Relaxed structures from a DFT study of the aqueous equilibrium [Sc(NH3)(H2O)7]³⁺ ⇌ [Sc(NH3)(OH)(H2O)4]²⁺ + 2 H2O + H⁺

They can include metastable forms and fragments. Learned potentials proposed many of the starting structures.

A dissolved species (17 H, 1 N, 7 O and 1 Sc atoms, charge +3, singlet), relaxed in B3LYP-D4 in a continuum of water:
26
pbc="F F F"
Sc 0.038 -0.005 0.025
N -0.606 -0.142 -2.16
H 0.156 -0.476 -2.758
H -0.897 0.76 -2.546
H -1.387 -0.789 -2.292
O 0.682 1.399 1.651
O 2.173 -0.607 0.073
O 1.274 1.602 -0.984
O 0.05 -2.204 -0.538
O -2.044 -0.715 0.384
O -1.314 1.804 -0.179
O 0.137 -1.217 1.955
H 0.824 2.339 1.457
H 0.265 1.356 2.527
H 2.413 -1.487 0.405
H 2.822 0.013 0.444
H 0.771 2.334 -1.376
H 1.944 1.35 -1.639
H 0.563 -2.518 -1.3
H 0.308 -2.771 0.208
H -2.194 -1.642 0.635
H -2.649 -0.182 0.925
H -1.442 2.355 0.611
H -2.188 1.735 -0.597
H -0.624 -1.181 2.557
H 0.925 -1.111 2.512

A dissolved species (15 H, 1 N, 6 O and 1 Sc atoms, charge +3, singlet), relaxed in B3LYP-D4 in a continuum of water:
23
pbc="F F F"
Sc -0.029 0.031 0.053
N -1.87 -0.857 -0.927
H -1.644 -1.462 -1.721
H -2.403 -1.428 -0.264
H -2.516 -0.143 -1.279
O 0.502 -2.085 -0.033
O 0.058 2.184 -0.144
O 2.183 0.287 -0.11
O 0.411 0.152 -2.1
O -1.701 0.65 1.345
O 0.646 -0.257 2.116
H 1.242 -2.414 0.503
H -0.222 0.486 -2.757
H 0.743 2.63 -0.67
H -2.509 1.042 0.975
H 0.067 -0.665 2.782
H 2.596 1.004 0.399
H 1.543 -0.583 2.294
H 1.275 0.532 -2.33
H 0.549 -2.551 -0.884
H -0.17 2.776 0.591
H -1.5 1.164 2.146
H 2.75 -0.493 0.013

A dissolved species (13 H, 1 N, 5 O and 1 Sc atoms, charge +3, singlet), relaxed in B3LYP-D4 in a continuum of water:
20
pbc="F F F"
Sc -0.07 -0.061 -0.011
N 1.34 1.682 0.022
H 2.215 1.489 -0.475
H 1.597 1.956 0.976
H 0.933 2.514 -0.418
O 0.825 -0.888 -1.754
O -1.39 1.044 -1.25
O -1.086 0.667 1.71
O -1.359 -1.763 0.045
O 1.345 -1.074 1.203
H 0.457 -0.829 -2.651
H -2.021 -1.959 0.728
H -2.235 0.709 -1.596
H -1.965 1.081 1.694
H 1.213 -1.976 1.542
H -1.265 1.945 -1.593
H -0.924 0.352 2.615
H 2.211 -0.765 1.518
H 1.492 -1.595 -1.752
H -1.312 -2.528 -0.553

A dissolved species (17 H, 1 N, 7 O and 1 Sc atoms, charge +3, singlet), relaxed in B3LYP-D4 in a continuum of water:
26
pbc="F F F"
Sc 0.02 0.012 0.037
N 0.023 0.947 -2.05
H -0.755 1.596 -2.194
H -0.032 0.253 -2.801
H 0.879 1.486 -2.212
O 0.747 -1.822 1.209
O 1.833 -0.81 -1.034
O -0.814 -1.744 -1.034
O -0.992 0.105 2.037
O -2.175 0.464 -0.294
O 1.798 0.777 1.123
O -0.247 2.233 0.436
H -2.607 0.265 -1.141
H 2.191 -1.581 -0.56
H 1.662 1.226 1.973
H -0.281 -2.549 -1.137
H -0.589 -0.33 2.805
H 1.187 -1.685 2.064
H -1.048 2.641 0.071
H 2.583 0.215 1.233
H 1.799 -1.071 -1.968
H 0.484 2.839 0.235
H -1.285 0.978 2.344
H -1.727 -2.033 -0.877
H 0.125 -2.556 1.34
H -2.78 0.144 0.395

A dissolved species (13 H, 1 N, 5 O and 1 Sc atoms, charge +3, singlet), relaxed in B3LYP-D4 in a continuum of water:
20
pbc="F F F"
Sc -0.061 -0.068 -0.028
N 1.365 1.661 -0.021
H 2.282 1.413 -0.408
H 1.533 2.024 0.923
H 1.02 2.451 -0.578
O 0.822 -0.885 -1.782
O -1.384 1.06 -1.246
O -1.081 0.647 1.693
O -1.333 -1.783 0.01
O 1.354 -1.068 1.2
H 0.438 -0.828 -2.673
H -1.989 -1.997 0.694
H -2.262 0.74 -1.517
H -1.952 1.079 1.68
H 1.197 -1.953 1.571
H -1.371 2.023 -1.378
H -0.917 0.34 2.601
H 2.143 -0.703 1.635
H 1.469 -1.611 -1.785
H -1.273 -2.543 -0.593

A dissolved species with 12 outer waters (41 H, 1 N, 19 O and 1 Sc atoms, charge +3, singlet), relaxed in B3LYP-D4 in a continuum of water:
62
pbc="F F F"
Sc 0.823 0.275 -0.838
N 0.009 0.145 -3.029
H 0.728 -0.289 -3.609
H -0.196 1.052 -3.453
H -0.834 -0.422 -3.133
O 1.727 1.905 0.48
O 2.985 -0.406 -0.332
O 2.267 1.348 -2.196
O 1.03 -1.803 -1.494
O -1.305 -0.474 -0.43
O -0.491 2.076 -1.092
O 0.731 -0.504 1.22
H 1.807 2.78 0.072
H 1.308 2.053 1.365
H 3.082 -1.339 -0.035
H 3.343 0.147 0.38
H 1.944 2.228 -2.528
H 3.142 1.502 -1.81
H 0.234 -2.33 -1.773
H 1.6 -2.409 -0.961
H -1.304 -1.334 0.062
H -1.859 0.144 0.111
H -0.734 2.602 -0.288
H -1.338 1.961 -1.603
H -0.025 -0.345 1.833
H 1.505 -0.664 1.802
O 2.731 -3.103 0.131
H 2.175 -3.413 0.888
H 3.28 -3.851 -0.146
O -1.184 0.158 3.018
H -1.964 0.436 2.482
H -1.512 -0.416 3.725
O -1.151 -3.307 -2.029
H -1.326 -3.349 -1.063
H -1.828 -2.691 -2.37
O 2.505 -1.317 3.133
H 2.451 -0.863 3.988
H 3.451 -1.473 2.985
O 0.445 2.355 2.851
H 0.853 2.718 3.651
H -0.089 1.574 3.129
O -2.994 -0.996 -2.5
H -3.873 -1.288 -2.214
H -2.477 -0.849 -1.671
O -2.848 1.146 1.124
H -2.505 2.071 1.105
H -3.81 1.199 1.026
O 0.981 3.6 -2.892
H 1.326 4.434 -2.539
H 0.349 3.268 -2.215
O -2.728 1.812 -2.587
H -2.958 0.857 -2.644
H -3.502 2.235 -2.186
O 1.009 -3.501 2.212
H 1.019 -4.292 2.773
H 1.442 -2.791 2.736
O -1.334 3.414 1.096
H -0.694 3.236 1.827
H -1.517 4.365 1.1
O -1.307 -2.943 0.754
H -0.516 -3.141 1.31
H -2.075 -3.195 1.288

A dissolved species with 12 outer waters (39 H, 1 N, 18 O and 1 Sc atoms, charge +3, singlet), relaxed in B3LYP-D4 in a continuum of water:
59
pbc="F F F"
Sc -0.994 0.454 0.417
N -3.134 0.065 -0.29
H -3.192 -0.381 -1.209
H -3.621 -0.55 0.368
H -3.684 0.926 -0.341
O -0.864 -1.597 -0.277
O -0.518 2.581 0.523
O 1.258 0.473 0.125
O -0.943 1.017 -1.693
O -2.282 1.26 1.985
O -0.268 -0.588 2.232
H -0.285 -2.212 0.232
H -1.478 0.531 -2.385
H 0.009 3.077 -0.17
H -1.788 1.712 2.715
H -0.723 -0.6 3.113
H 1.654 0.921 0.904
H 0.205 -1.446 2.116
H -0.092 1.243 -2.105
H -0.778 -1.855 -1.234
H -0.313 2.98 1.383
H -2.897 0.62 2.434
H 1.753 -0.383 0.024
O -0.51 -2.304 -2.847
H 0.421 -1.986 -2.999
H -0.517 -3.251 -3.053
O -0.721 2.286 3.967
H 0.199 2.203 3.63
H -0.792 3.167 4.365
O -1.379 -0.311 4.683
H -0.951 -0.715 5.452
H -1.154 0.646 4.707
O 3.562 -2.002 -5.121
H 4.512 -1.909 -4.944
H 3.413 -1.476 -5.923
O 0.764 3.878 -1.401
H 1.239 3.149 -1.857
H 1.458 4.48 -1.091
O 1.65 1.417 2.749
H 2.445 1.268 3.285
H 1.145 0.578 2.786
O 0.918 -2.852 1.322
H 1.687 -2.649 0.737
H 0.978 -3.785 1.574
O -3.796 -0.486 3.376
H -3.909 -1.344 2.939
H -3.039 -0.608 3.992
O 1.908 1.472 -2.346
H 2.818 1.738 -2.551
H 1.908 1.188 -1.402
O 1.971 -1.295 -3.003
H 2.557 -1.506 -3.771
H 1.933 -0.316 -2.938
O -2.374 -0.425 -3.38
H -2.421 -0.129 -4.302
H -1.756 -1.197 -3.373
O 2.67 -1.775 -0.426
H 2.51 -1.714 -1.404
H 3.627 -1.682 -0.302

A dissolved species (12 H, 1 N, 5 O and 1 Sc atoms, charge +2, singlet), relaxed in B3LYP-D4 in a continuum of water:
19
pbc="F F F"
Sc -0.109 -0.309 -0.222
N 1.201 1.09 -1.437
H 1.713 1.789 -0.89
H 0.653 1.608 -2.13
H 1.904 0.562 -1.962
O -1.857 0.939 -0.506
O -1.189 -1.358 1.39
O -0.495 -1.442 -1.668
O 1.66 -1.364 0.454
O 0.375 1.134 1.425
H -2.181 1.575 0.154
H -2.614 0.684 -1.057
H -2.049 -1.025 1.695
H -0.717 -1.661 2.183
H -0.684 -1.9 -2.494
H 2.087 -1.198 1.31
H 1.841 -2.289 0.218
H 0.599 2.069 1.29
H -0.14 1.096 2.247

A dissolved species (16 H, 1 N, 7 O and 1 Sc atoms, charge +2, singlet), relaxed in B3LYP-D4 in a continuum of water:
25
pbc="F F F"
Sc 0.035 0.067 0.21
N 1.424 1.712 -0.59
H 1.067 2.148 -1.445
H 1.543 2.465 0.092
H 2.359 1.361 -0.807
O -1.154 2.098 0.258
O 1.17 -0.874 -1.671
O 2.157 -0.659 0.885
O 0.23 0.498 2.127
O -0.283 -2.168 0.319
O -2.172 -0.312 0.98
O -1.301 0.11 -1.641
H 0.48 -2.756 0.205
H -1.298 2.564 -0.581
H 0.82 -1.71 -2.02
H -0.469 1.008 2.56
H -2.226 -0.653 1.887
H 2.451 -1.562 0.689
H -1.32 -0.641 -2.255
H -0.78 -2.518 1.075
H 2.128 -1.009 -1.609
H -2.043 1.891 0.589
H 2.147 -0.587 1.854
H -2.744 -0.887 0.449
H -2.22 0.41 -1.56

A dissolved species (12 H, 1 N, 5 O and 1 Sc atoms, charge +2, singlet), relaxed in B3LYP-D4 in a continuum of water:
19
pbc="F F F"
Sc 0.389 0.077 0.055
N 0.114 -2.061 -0.659
H -0.484 -2.615 -0.037
H 1.009 -2.554 -0.718
H -0.31 -2.114 -1.591
O 0.363 0.815 -1.985
O -1.831 0.054 -0.117
O 2.26 0.006 0.167
O 0.04 2.158 0.704
O 0.065 -0.509 2.118
H -0.427 1.175 -2.418
H 1.134 1.24 -2.394
H -2.389 0.818 0.1
H -2.424 -0.654 -0.413
H 3.215 -0.11 0.19
H -0.291 2.822 0.077
H -0.395 2.341 1.553
H 0.755 -0.441 2.797
H -0.792 -0.449 2.572

A dissolved species (14 H, 1 N, 6 O and 1 Sc atoms, charge +2, singlet), relaxed in B3LYP-D4 in a continuum of water:
22
pbc="F F F"
Sc -0.042 0.354 -0.002
N -2.281 -0.205 0.152
H -2.69 0.215 0.989
H -2.842 0.113 -0.643
H -2.434 -1.215 0.231
O 0.364 -1.848 -0.027
O 1.941 0.34 1.122
O -0.508 0.044 2.211
O 1.607 0.855 -1.53
O -0.393 2.204 0.109
O -0.758 -0.088 -2.104
H -0.078 -0.044 -2.795
H -0.557 3.151 0.143
H 0.177 -2.398 -0.804
H 2.041 -0.189 1.93
H -0.511 -0.864 2.555
H 2.119 1.658 -1.336
H -1.334 -0.834 -2.334
H 2.263 0.172 -1.746
H 1.157 -2.22 0.391
H 2.77 0.231 0.629
H -0.011 0.568 2.86

A dissolved species (12 H, 1 N, 5 O and 1 Sc atoms, charge +2, singlet), relaxed in B3LYP-D4 in a continuum of water:
19
pbc="F F F"
Sc 0.386 0.069 0.072
N 0.111 -2.074 -0.626
H -0.539 -2.606 -0.04
H 0.997 -2.587 -0.618
H -0.249 -2.132 -1.584
O 0.353 0.81 -1.966
O -1.84 0.046 -0.099
O 2.258 0.001 0.177
O 0.038 2.149 0.726
O 0.054 -0.517 2.133
H -0.432 1.191 -2.391
H 1.131 1.214 -2.385
H -2.343 0.876 -0.068
H -2.379 -0.58 -0.608
H 3.215 -0.109 0.168
H -0.343 2.802 0.116
H -0.353 2.329 1.597
H 0.74 -0.431 2.815
H -0.805 -0.45 2.581

A dissolved species with 12 outer waters (36 H, 1 N, 17 O and 1 Sc atoms, charge +2, singlet), relaxed in B3LYP-D4 in a continuum of water:
55
pbc="F F F"
Sc 1.251 -0.914 -0.769
N 1.32 -3.113 -1.396
H 0.445 -3.592 -1.16
H 2.074 -3.623 -0.929
H 1.463 -3.238 -2.402
O 1.944 -0.417 -2.763
O -0.823 -1.11 -1.429
O 3.071 -0.857 0.015
O 0.891 1.216 -0.558
O 0.55 -1.548 1.15
H 1.236 -0.163 -3.423
H 2.54 0.371 -2.706
H -1.507 -0.403 -1.319
H -1.275 -1.975 -1.226
H 3.825 -0.413 -0.398
H 0.296 1.647 -1.228
H 0.654 1.602 0.337
H 1.233 -1.494 1.856
H -0.327 -1.301 1.576
O 2.786 -0.965 2.653
H 3.072 -0.894 1.697
H 3.306 -1.683 3.044
O 3.295 1.842 -2.05
H 3.203 2.631 -2.606
H 2.568 1.904 -1.398
O 0.64 0.452 3.79
H 1.432 -0.041 3.482
H -0.11 -0.132 3.574
O 1.089 4.766 2.309
H 0.511 5.455 1.945
H 1.955 4.939 1.907
O -2.679 0.848 -1.12
H -3.601 0.691 -1.374
H -2.689 1.142 -0.171
O -3.3 -3.01 1.562
H -4.229 -2.779 1.401
H -3.334 -3.764 2.173
O 0.057 0.48 -4.422
H -0.657 -0.153 -4.598
H -0.329 1.137 -3.794
O -1.659 -0.922 2.409
H -2.041 -0.073 2.087
H -2.308 -1.624 2.179
O -2.41 1.557 1.46
H -1.507 1.951 1.592
H -3.033 2.126 1.937
O 0.175 2.229 1.773
H 0.412 1.652 2.544
H 0.508 3.137 1.974
O -1.854 -3.481 -0.767
H -2.405 -3.368 0.042
H -2.435 -3.905 -1.416
O -0.775 2.195 -2.443
H -1.606 1.839 -2.037
H -0.912 3.146 -2.566

A dissolved species with 12 outer waters (38 H, 1 N, 18 O and 1 Sc atoms, charge +2, singlet), relaxed in B3LYP-D4 in a continuum of water:
58
pbc="F F F"
Sc -0.885 0.073 -0.132
N -3.207 -0.087 -0.004
H -3.534 0.485 0.777
H -3.667 0.264 -0.847
H -3.563 -1.032 0.156
O 0.291 -1.886 -0.072
O 0.921 0.773 1.148
O -1.408 -0.595 1.93
O 0.695 0.719 -1.66
O -1.385 1.989 -0.161
O -1.566 -0.93 -1.965
H -1.028 -1.131 -2.767
H -0.734 2.657 -0.418
H 0.521 -2.299 -0.943
H 0.678 0.932 2.098
H -1.543 -1.557 2.052
H 1.069 1.583 -1.376
H -2.111 -1.744 -1.792
H 1.486 0.122 -1.735
H 1.146 -1.828 0.411
H 1.673 0.132 1.157
H -0.957 -0.208 2.714
O 0.945 1.674 6.021
H 0.62 1.089 6.724
H 1.909 1.571 6.046
O -0.176 1.141 3.557
H -0.686 1.944 3.271
H 0.227 1.329 4.436
O -3.006 -3.106 -1.247
H -2.609 -3.3 -0.366
H -2.851 -3.902 -1.777
O -1.532 3.15 2.33
H -0.863 3.846 2.143
H -1.589 2.67 1.464
O 2.772 -1.178 0.843
H 3.508 -1.52 1.371
H 3.085 -1.094 -0.088
O 1.615 2.998 -0.227
H 2.571 3.135 -0.308
H 1.503 2.246 0.407
O 2.88 -0.903 -1.851
H 2.44 -1.731 -2.162
H 3.564 -0.691 -2.503
O 1.173 -2.923 -2.429
H 0.68 -2.565 -3.207
H 1.313 -3.868 -2.593
O -1.694 -3.276 1.207
H -0.858 -2.981 0.777
H -1.492 -4.118 1.641
O 0.454 4.937 1.444
H 1.124 5.196 2.095
H 0.918 4.312 0.839
O 0.394 1.078 -4.425
H 0.49 1.065 -3.445
H 1.264 1.344 -4.76
O -0.222 -1.542 -4.289
H 0.05 -0.616 -4.52
H -0.814 -1.845 -4.994

A dissolved species with 12 outer waters (40 H, 1 N, 19 O and 1 Sc atoms, charge +2, singlet), relaxed in B3LYP-D4 in a continuum of water:
61
pbc="F F F"
Sc -0.425 -0.367 0.025
N -2.237 -1.646 -0.623
H -2.203 -2.591 -0.24
H -3.109 -1.227 -0.292
H -2.321 -1.733 -1.637
O 0.473 -2.506 0.078
O 1.272 -0.417 1.526
O -1.348 -1.333 1.965
O 0.285 -1.036 -2.142
O -1.114 1.166 1.223
O -1.643 0.947 -1.379
H -1.524 0.882 -2.348
H -1.127 2.003 0.73
H 0.204 -3.121 -0.644
H 1.361 0.306 2.179
H -0.806 -2.054 2.358
H 0.018 -0.427 -2.87
H -2.617 1.017 -1.206
H 1.267 -1.032 -2.166
H 0.384 -2.991 0.933
H 2.151 -0.773 1.299
H -1.399 -0.642 2.643
O 1.141 1.158 -0.705
H 0.896 1.716 -1.48
H 1.422 1.815 -0.02
O 0.477 3.05 -2.636
H 1.23 3.603 -2.893
H 0.03 3.526 -1.891
O 3.038 -0.487 -1.802
H 3.589 -0.089 -2.492
H 2.543 0.255 -1.384
O 2.988 -2.991 3.079
H 3.242 -2.617 2.209
H 3.165 -2.284 3.718
O -0.567 0.875 -3.893
H -0.895 0.933 -4.803
H -0.175 1.748 -3.661
O -3.684 0.986 1.896
H -2.703 1.067 1.705
H -3.915 1.778 2.403
O 1.684 3.172 1.068
H 1.43 2.807 1.951
H 2.542 3.609 1.178
O -0.582 3.973 -0.291
H 0.234 3.849 0.247
H -0.864 4.885 -0.128
O 0.327 -3.405 2.63
H 1.277 -3.283 2.888
H 0.072 -4.295 2.916
O 3.231 -2.154 0.4
H 3.467 -1.565 -0.347
H 2.32 -2.441 0.169
O -4.276 1.052 -0.758
H -4.727 1.875 -0.999
H -4.184 1.083 0.23
O 0.632 1.746 3.08
H 0.294 1.89 3.975
H -0.157 1.547 2.483
O -0.31 -3.74 -2.246
H 0.364 -4.263 -2.705
H -0.136 -2.809 -2.506
